Orthorhombic TaCoAl from first principles

TaCoAl was modelled from TiCuAl (Imma; itself a constructed crystal) by replacing Ti by Ta, then replacing Cu by Co.

How was it computed?
Our DFT code relaxed the cell in r2SCAN, with our DFT code's soft PAW datasets, plane waves to 500 eV, Gaussian smearing of 0.1 eV. A copy was also relaxed with the hybrid HSE06 (our DFT code) and PBEsol (our DFT code).

Computing times, on virtual CPUs of a shared AMD EPYC server
Method | k-points | One run
r2SCAN (our DFT code) | 11×11×11 | 70 s on 1 CPU
PBEsol (our DFT code) | 11×11×11 | 57 s on 1 CPU
r2SCAN (our DFT code, second run) | 11×11×11 | 46 s on 1 CPU
HSE06 (our DFT code) | 9×9×9 | 54 s on 6 CPUs
RPA@r2SCAN (VASP) | n/a | not given
PBEsol+DMFT (w2dynamics) | 10×10×10 | not given
One run is the wall time to compute the 6-atom cell from scratch, at fixed geometry with those k-points, plus any analysis of its bands, orbitals and charges, which differs between methods. The RPA's time for a cell covers about twenty starts of its program, on the primitive cell and several k-meshes, which count as one run. DMFT's k-points and times are for primitive cells, which can have fewer atoms, and one run covers its bands and all the iterations of its loop.

The properties listed below are for a state with no moment on Co. HSE06 tends to make a metal's bands too wide and its moments too large, so a GGA is often nearer to measurement. The density of states is a broadened average over interpolated bands, and can be 20% or more from the value at the Fermi level itself.

Where are the atoms?
The crystal is orthorhombic (Imma). Its primitive cell in POSCAR format:
TaCoAl
1.0
-2.4616 2.4887 3.349
2.4616 -2.4887 3.349
2.4616 2.4887 -3.349
Al Ta Co
2 2 2
Direct
0.5 0 0.5
0 0 0
0.368 0.618 0.75
0.632 0.382 0.25
0 0.5 0
0 0 0.5

What does the calculation predict?
Property | r2SCAN | HSE06 | PBEsol
Formation energy (eV/atom) | −0.347 | −0.194 | −0.395
Volume per atom (Å³) | 13.68 | 13.61 | 13.53
Bulk modulus (GPa) | n/a | n/a | 211
Density of states at E_F (states/eV per atom) | 1.01 | 0.58 | 1.16
Shear modulus (GPa) | n/a | n/a | 113
Debye temperature from elasticity (K) | n/a | n/a | 447

It has no band gap in r2SCAN, and the states at the Fermi level are mainly Co d and Ta d. It has none in HSE06 either. Dynamical mean-field theory (PBEsol+DMFT in w2dynamics; U = 7.3 eV and J = 0.88 eV on Co d) describes the paramagnet at 600 K. Such results depend on U and J. The paramagnet is a Fermi liquid. It has a mass enhancement of 1.2 and no large unscreened d moment.

What is known of its stability?
At 0 K, r2SCAN finds no imaginary vibration at the zone centre. The RPA's numerical error is about 5 meV per atom in a crystal with a clear gap and 15 in one without, or at times three times that, so it doesn't resolve smaller differences. Its formation energies count from magnetic elements whose own energies can be 0.1 to 0.2 eV per atom off. In RPA@r2SCAN (VASP), at the r2SCAN geometry, this crystal's formation energy from the elements is −0.348 eV/atom.